Relaxed structures: R-3m NaRhO2(0001) on I-42d CuGaSe2(101)

8 cells of NaRhO2(0001) on 2 of CuGaSe2(101), with [1-100] along [010]; the film is strained by +3.8% and −0.5% in the plane and −1.5% along its normal. The learned potential PET-MAD placed the film on the substrate, for up to three pairs of terminations. DFT then relaxed up to 6 Å on each side of the interface, with the rest of the substrate held and the rest of the film rigid, and the same atoms of each slab alone.

The interface (20 Cu, 20 Ga, 32 Na, 64 O, 32 Rh and 40 Se atoms), relaxed in r2SCAN+rVV10:
208
Lattice="5.5943 0 0 0 12.3769 0 0 0 60.48" pbc="T T F"
Se 3.815 1.667 7.6
Se 1.018 7.855 7.6
Cu 5.514 0.382 8.29
Cu 2.717 6.571 8.29
Cu 5.272 2.949 8.886
Cu 2.475 9.137 8.886
Se 4.3 5.226 9.183
Se 1.503 11.415 9.183
Ga 2.882 1.01 9.691
Ga 0.085 7.199 9.691
Se 1.42 2.841 10.437
Se 4.217 9.029 10.437
Ga 2.802 4.752 11.033
Ga 0.004 10.941 11.033
Se 4.192 0.419 11.672
Se 1.395 6.607 11.672
Cu 5.589 2.265 12.275
Cu 2.792 8.454 12.275
Se 4.217 4.126 12.899
Se 1.42 10.314 12.899
Cu 0 5.989 13.522
Cu 2.797 12.177 13.522
Se 1.399 1.654 14.127
Se 4.196 7.842 14.127
Ga 2.797 3.527 14.77
Ga 0 9.715 14.77
Se 1.377 5.39 15.394
Se 4.174 11.579 15.394
Ga 0 1.065 16.017
Ga 2.797 7.253 16.017
Se 4.196 2.938 16.661
Se 1.399 9.126 16.661
Cu 0 4.791 17.265
Cu 2.797 10.98 17.265
Se 1.42 0.466 17.889
Se 4.217 6.654 17.889
Cu 2.797 2.329 18.512
Cu 0 8.518 18.512
Se 1.399 4.183 19.117
Se 4.196 10.371 19.117
Ga 2.797 6.055 19.76
Ga 0 12.244 19.76
Se 4.174 1.73 20.384
Se 1.377 7.919 20.384
Ga 0 3.593 21.008
Ga 2.797 9.782 21.008
Se 4.196 5.466 21.651
Se 1.399 11.655 21.651
Cu 2.797 1.131 22.255
Cu 0 7.32 22.255
Se 1.42 2.994 22.879
Se 4.217 9.183 22.879
Cu 2.797 4.858 23.503
Cu 0 11.046 23.503
Se 4.196 0.523 24.107
Se 1.399 6.711 24.107
Ga 0 2.396 24.75
Ga 2.797 8.584 24.75
Se 4.174 4.259 25.374
Se 1.377 10.447 25.374
Ga 0 6.122 25.998
Ga 2.797 12.31 25.998
Se 1.425 1.827 26.627
Se 4.198 7.97 26.629
Cu 2.77 3.723 27.278
Cu 5.582 9.835 27.328
Se 1.45 5.631 27.895
Se 4.194 11.751 27.872
Cu 0.086 1.136 28.482
Cu 3.035 7.44 28.716
Se 4.339 3.065 28.969
Se 1.481 9.221 29.108
Ga 0.011 5.053 29.764
Ga 2.741 11.183 29.771
Ga 4.711 8.944 29.855
Ga 2.467 2.606 30.29
Se 1.278 0.595 30.49
Se 4.197 6.652 30.763
Se 1.52 4.332 31.497
Se 4.024 10.495 31.625
Na 0.033 2.777 33.414
Na 5.56 5.879 33.417
Na 0.096 8.939 33.376
Na 0.129 12.057 33.354
O 0.995 1.231 34.755
O 3.82 2.78 34.801
O 0.976 4.331 34.799
O 3.811 5.868 34.833
O 0.986 7.409 34.771
O 3.836 8.956 34.814
O 1.001 10.506 34.757
O 3.838 12.061 34.799
Rh 1.968 2.777 35.733
Rh 1.963 5.869 35.749
Rh 1.978 8.963 35.727
Rh 1.981 12.057 35.718
Rh 4.756 1.228 35.756
Rh 4.745 4.322 35.782
Rh 4.75 7.417 35.776
Rh 4.761 10.511 35.751
O 2.909 1.226 36.73
O 2.903 7.422 36.748
O 0.142 8.969 36.741
O 2.912 10.513 36.728
O 0.144 12.059 36.733
O 0.135 2.77 36.751
O 2.894 4.318 36.752
O 0.127 5.87 36.764
Na 1.065 1.228 38.238
Na 3.857 2.773 38.244
Na 1.058 4.321 38.246
Na 3.854 5.871 38.248
Na 1.061 7.42 38.245
Na 3.861 8.969 38.242
Na 1.066 10.514 38.237
Na 3.863 12.059 38.237
O 4.8 1.23 39.743
O 2.003 2.777 39.743
O 4.8 4.324 39.743
O 2.003 5.871 39.743
O 4.8 7.418 39.743
O 2.003 8.966 39.743
O 4.8 10.513 39.743
O 2.003 12.06 39.743
Rh 2.954 1.23 40.741
Rh 0.157 2.777 40.741
Rh 2.954 4.324 40.741
Rh 0.157 5.872 40.741
Rh 2.954 7.419 40.741
Rh 0.157 8.966 40.741
Rh 2.954 10.513 40.741
Rh 0.157 12.06 40.741
O 1.109 1.23 41.74
O 3.906 2.777 41.74
O 1.109 4.324 41.74
O 3.906 5.872 41.74
O 1.109 7.419 41.74
O 3.906 8.966 41.74
O 1.109 10.513 41.74
O 3.906 12.06 41.74
Na 4.819 1.23 43.23
Na 2.022 2.777 43.23
Na 4.819 4.324 43.23
Na 2.022 5.872 43.23
Na 4.819 7.419 43.23
Na 2.022 8.966 43.23
Na 4.819 10.513 43.23
Na 2.022 12.06 43.23
O 2.935 1.23 44.721
O 0.138 2.777 44.721
O 2.935 4.324 44.721
O 0.138 5.871 44.721
O 2.935 7.418 44.721
O 0.138 8.966 44.721
O 2.935 10.513 44.721
O 0.138 12.06 44.721
Rh 1.09 1.23 45.719
Rh 3.887 2.777 45.719
Rh 1.09 4.324 45.719
Rh 3.887 5.872 45.719
Rh 1.09 7.419 45.719
Rh 3.887 8.966 45.719
Rh 1.09 10.513 45.719
Rh 3.887 12.06 45.719
O 4.839 1.23 46.718
O 2.042 2.777 46.718
O 4.839 4.324 46.718
O 2.042 5.872 46.718
O 4.839 7.419 46.718
O 2.042 8.966 46.718
O 4.839 10.513 46.718
O 2.042 12.06 46.718
Na 2.981 1.23 48.194
Na 0.182 2.776 48.193
Na 2.981 4.324 48.194
Na 0.182 5.871 48.193
Na 2.981 7.419 48.194
Na 0.182 8.965 48.193
Na 2.981 10.513 48.194
Na 0.182 12.059 48.193
O 1.096 1.231 49.664
O 3.93 2.778 49.675
O 1.096 4.325 49.664
O 3.93 5.872 49.675
O 1.096 7.419 49.664
O 3.93 8.966 49.675
O 1.096 10.514 49.664
O 3.93 12.06 49.675
Rh 2.082 2.779 50.647
Rh 2.082 5.873 50.647
Rh 2.082 8.967 50.647
Rh 2.082 12.062 50.647
Rh 4.855 1.232 50.704
Rh 4.855 4.326 50.704
Rh 4.855 7.42 50.704
Rh 4.855 10.514 50.704
O 3.009 1.23 51.647
O 3.009 4.325 51.647
O 3.009 7.419 51.647
O 3.009 10.513 51.647
O 0.25 2.777 51.703
O 0.25 5.871 51.703
O 0.25 8.965 51.703
O 0.25 12.059 51.703
Na 1.221 1.229 52.954
Na 1.221 4.323 52.954
Na 1.221 7.418 52.954
Na 1.221 10.512 52.954

The strained slab of R-3m NaRhO2(0001) alone (32 Na, 64 O and 32 Rh atoms), relaxed in r2SCAN+rVV10:
128
Lattice="5.5943 0 0 0 12.3769 0 0 0 33.6" pbc="T T F"
Na 0.038 2.787 7.074
Na 0.038 5.882 7.074
Na 0.038 8.976 7.074
Na 0.038 12.07 7.074
O 0.996 1.24 8.309
O 3.817 2.787 8.347
O 0.996 4.335 8.309
O 3.817 5.882 8.347
O 0.996 7.429 8.309
O 3.817 8.976 8.347
O 0.996 10.523 8.309
O 3.817 12.07 8.347
Rh 4.749 1.24 9.335
Rh 1.975 2.787 9.299
Rh 4.749 4.335 9.335
Rh 1.975 5.882 9.299
Rh 4.749 7.429 9.335
Rh 1.975 8.976 9.299
Rh 4.749 10.523 9.335
Rh 1.975 12.07 9.299
O 2.906 1.24 10.309
O 0.134 2.787 10.322
O 2.906 4.335 10.309
O 0.134 5.882 10.322
O 2.906 7.429 10.309
O 0.134 8.976 10.322
O 2.906 10.523 10.309
O 0.134 12.07 10.322
Na 1.062 1.24 11.812
Na 3.861 2.787 11.815
Na 1.062 4.334 11.812
Na 3.86 5.882 11.815
Na 1.062 7.428 11.812
Na 3.86 8.976 11.815
Na 1.062 10.523 11.812
Na 3.86 12.07 11.815
O 4.8 1.24 13.312
O 2.003 2.787 13.312
O 4.8 4.335 13.312
O 2.003 5.882 13.312
O 4.8 7.429 13.312
O 2.003 8.976 13.312
O 4.8 10.523 13.312
O 2.003 12.07 13.312
Rh 2.955 1.24 14.311
Rh 0.158 2.788 14.311
Rh 2.955 4.335 14.311
Rh 0.158 5.882 14.311
Rh 2.955 7.429 14.311
Rh 0.158 8.976 14.311
Rh 2.955 10.523 14.311
Rh 0.158 12.07 14.311
O 1.11 1.24 15.309
O 3.907 2.788 15.309
O 1.11 4.335 15.309
O 3.907 5.882 15.309
O 1.11 7.429 15.309
O 3.907 8.976 15.309
O 1.11 10.523 15.309
O 3.907 12.07 15.309
Na 4.82 1.241 16.799
Na 2.023 2.788 16.799
Na 4.82 4.335 16.799
Na 2.023 5.882 16.799
Na 4.82 7.429 16.799
Na 2.023 8.976 16.799
Na 4.82 10.523 16.799
Na 2.023 12.07 16.799
O 2.936 1.24 18.29
O 0.139 2.787 18.29
O 2.936 4.335 18.29
O 0.139 5.882 18.29
O 2.936 7.429 18.29
O 0.139 8.976 18.29
O 2.936 10.523 18.29
O 0.139 12.07 18.29
Rh 1.09 1.24 19.288
Rh 3.887 2.788 19.288
Rh 1.09 4.335 19.288
Rh 3.887 5.882 19.288
Rh 1.09 7.429 19.288
Rh 3.887 8.976 19.288
Rh 1.09 10.523 19.288
Rh 3.887 12.07 19.288
O 4.839 1.24 20.287
O 2.042 2.788 20.287
O 4.839 4.335 20.287
O 2.042 5.882 20.287
O 4.839 7.429 20.287
O 2.042 8.976 20.287
O 4.839 10.523 20.287
O 2.042 12.07 20.287
Na 2.981 1.24 21.764
Na 0.183 2.787 21.763
Na 2.981 4.335 21.764
Na 0.183 5.881 21.763
Na 2.981 7.429 21.764
Na 0.183 8.975 21.763
Na 2.981 10.523 21.764
Na 0.183 12.069 21.763
O 1.096 1.241 23.233
O 3.93 2.788 23.244
O 1.096 4.336 23.233
O 3.93 5.882 23.244
O 1.096 7.43 23.233
O 3.93 8.977 23.244
O 1.096 10.524 23.233
O 3.93 12.071 23.244
Rh 2.083 2.789 24.217
Rh 2.083 5.883 24.217
Rh 2.083 8.978 24.217
Rh 2.083 12.072 24.217
Rh 4.855 1.242 24.274
Rh 4.855 4.336 24.274
Rh 4.855 7.431 24.274
Rh 4.855 10.525 24.274
O 3.01 1.241 25.216
O 3.01 4.335 25.216
O 3.01 7.429 25.216
O 3.01 10.524 25.216
O 0.25 2.787 25.273
O 0.25 5.881 25.273
O 0.25 8.976 25.273
O 0.25 12.07 25.273
Na 1.221 1.239 26.523
Na 1.221 4.334 26.523
Na 1.221 7.428 26.523
Na 1.221 10.522 26.523

The interface (20 Cu, 20 Ga, 32 Na, 64 O, 32 Rh and 40 Se atoms), relaxed in r2SCAN+rVV10:
208
Lattice="5.5943 0 0 0 12.3769 0 0 0 60.48" pbc="T T F"
Se 4.212 5.305 7.54
Se 1.415 11.493 7.54
Se 1.314 2.914 8.551
Se 4.111 9.103 8.551
Ga 2.404 0.838 8.728
Ga 5.201 7.027 8.728
Ga 2.785 4.657 9.324
Ga 5.582 10.845 9.324
Se 4.281 0.423 10.104
Se 1.484 6.612 10.104
Cu 0.112 2.336 10.544
Cu 2.91 8.524 10.544
Se 4.198 4.105 11.241
Se 1.401 10.294 11.241
Cu 5.562 5.978 11.857
Cu 2.765 12.167 11.857
Se 1.393 1.666 12.475
Se 4.191 7.855 12.475
Ga 2.797 3.527 13.116
Ga 0 9.715 13.116
Se 1.377 5.39 13.74
Se 4.174 11.579 13.74
Ga 0 1.065 14.364
Ga 2.797 7.253 14.364
Se 4.196 2.938 15.007
Se 1.399 9.126 15.007
Cu 0 4.791 15.611
Cu 2.797 10.98 15.611
Se 1.42 0.466 16.235
Se 4.217 6.654 16.235
Cu 2.797 2.329 16.859
Cu 0 8.518 16.859
Se 1.399 4.183 17.463
Se 4.196 10.371 17.463
Ga 2.797 6.055 18.106
Ga 0 12.244 18.106
Se 4.174 1.73 18.73
Se 1.377 7.919 18.73
Ga 0 3.593 19.354
Ga 2.797 9.782 19.354
Se 4.196 5.466 19.997
Se 1.399 11.655 19.997
Cu 2.797 1.131 20.602
Cu 0 7.32 20.602
Se 1.42 2.994 21.225
Se 4.217 9.183 21.225
Cu 2.797 4.858 21.849
Cu 0 11.046 21.849
Se 4.196 0.523 22.454
Se 1.399 6.711 22.454
Ga 0 2.396 23.097
Ga 2.797 8.584 23.097
Se 4.174 4.259 23.72
Se 1.377 10.447 23.72
Ga 0 6.122 24.344
Ga 2.797 12.31 24.344
Se 1.399 1.806 24.987
Se 4.196 7.995 24.987
Cu 2.797 3.66 25.592
Cu 0 9.848 25.592
Se 1.42 5.523 26.216
Se 4.217 11.711 26.216
Cu 0.005 1.181 26.831
Cu 2.802 7.377 26.832
Se 4.199 3.035 27.419
Se 1.401 9.221 27.439
Ga 5.588 4.913 28.056
Ga 2.803 11.088 28.09
Se 1.389 0.622 28.704
Se 4.194 6.805 28.703
Ga 2.853 2.465 29.358
Ga 0.091 8.627 29.379
Se 1.463 4.398 29.964
Se 4.307 10.575 30.022
Cu 5.226 0.444 30.214
Cu 2.535 6.589 30.29
Cu 5.45 2.96 30.669
Cu 2.806 9.318 31.141
Se 3.739 1.749 31.497
Se 1.075 7.944 31.47
Na 5.343 0.246 33.484
Na 5.301 3.346 33.531
Na 5.266 6.42 33.496
Na 5.3 9.532 33.488
O 3.495 0.245 34.834
O 0.665 1.793 34.807
O 0.655 4.891 34.811
O 3.477 6.432 34.847
O 0.652 7.976 34.816
O 3.484 9.524 34.823
O 0.664 11.074 34.79
O 3.482 3.343 34.858
Rh 1.644 0.243 35.77
Rh 4.419 1.79 35.81
Rh 1.638 3.34 35.784
Rh 4.412 4.888 35.821
Rh 1.632 6.435 35.782
Rh 4.414 7.981 35.81
Rh 1.638 9.526 35.768
Rh 4.42 11.074 35.799
O 5.398 0.239 36.788
O 2.572 1.788 36.784
O 5.391 3.338 36.799
O 2.567 4.888 36.792
O 5.389 6.439 36.801
O 2.567 7.985 36.784
O 5.396 9.529 36.789
O 2.577 11.072 36.773
Na 3.528 0.242 38.285
Na 0.728 1.789 38.284
Na 3.524 3.337 38.289
Na 0.725 4.887 38.288
Na 3.523 6.435 38.289
Na 0.727 7.983 38.285
Na 3.526 9.528 38.284
Na 0.731 11.073 38.281
O 1.669 0.244 39.788
O 4.466 1.791 39.788
O 1.669 3.338 39.788
O 4.466 4.886 39.788
O 1.669 6.433 39.788
O 4.466 7.98 39.788
O 1.669 9.527 39.788
O 4.466 11.074 39.788
Rh 5.417 0.244 40.786
Rh 2.62 1.792 40.786
Rh 5.417 3.339 40.786
Rh 2.62 4.886 40.786
Rh 5.417 6.433 40.786
Rh 2.62 7.98 40.786
Rh 5.417 9.527 40.786
Rh 2.62 11.074 40.786
O 3.572 0.244 41.785
O 0.775 1.792 41.785
O 3.572 3.339 41.785
O 0.775 4.886 41.785
O 3.572 6.433 41.785
O 0.775 7.98 41.785
O 3.572 9.527 41.785
O 0.775 11.074 41.785
Na 1.688 0.244 43.275
Na 4.485 1.792 43.275
Na 1.688 3.339 43.275
Na 4.485 4.886 43.275
Na 1.688 6.433 43.275
Na 4.485 7.98 43.275
Na 1.688 9.527 43.275
Na 4.485 11.074 43.275
O 5.398 0.244 44.766
O 2.601 1.791 44.766
O 5.398 3.338 44.766
O 2.601 4.886 44.766
O 5.398 6.433 44.766
O 2.601 7.98 44.766
O 5.398 9.527 44.766
O 2.601 11.074 44.766
Rh 3.552 0.244 45.764
Rh 0.755 1.792 45.764
Rh 3.552 3.339 45.764
Rh 0.755 4.886 45.764
Rh 3.552 6.433 45.764
Rh 0.755 7.98 45.764
Rh 3.552 9.527 45.764
Rh 0.755 11.074 45.764
O 1.707 0.244 46.763
O 4.505 1.792 46.763
O 1.707 3.339 46.763
O 4.505 4.886 46.763
O 1.707 6.433 46.763
O 4.505 7.98 46.763
O 1.707 9.527 46.763
O 4.505 11.074 46.763
Na 5.442 0.243 48.238
Na 2.646 1.792 48.239
Na 5.442 3.338 48.238
Na 2.646 4.886 48.239
Na 5.442 6.432 48.238
Na 2.646 7.98 48.239
Na 5.442 9.526 48.238
Na 2.646 11.074 48.239
O 3.595 0.245 49.72
O 0.761 1.792 49.709
O 3.595 3.339 49.72
O 0.761 4.887 49.709
O 3.595 6.433 49.72
O 0.761 7.981 49.709
O 3.595 9.528 49.72
O 0.761 11.075 49.709
Rh 1.748 0.246 50.692
Rh 4.521 1.793 50.749
Rh 1.748 3.34 50.692
Rh 4.521 4.887 50.749
Rh 1.748 6.434 50.692
Rh 4.521 7.981 50.749
Rh 1.748 9.529 50.692
Rh 4.521 11.076 50.749
O 5.51 0.244 51.748
O 2.675 1.792 51.692
O 5.51 3.338 51.748
O 2.675 4.886 51.692
O 5.51 6.432 51.748
O 2.675 7.98 51.692
O 5.51 9.527 51.748
O 2.675 11.075 51.692
Na 0.887 1.79 52.999
Na 0.887 4.885 52.999
Na 0.887 7.979 52.999
Na 0.887 11.073 52.999
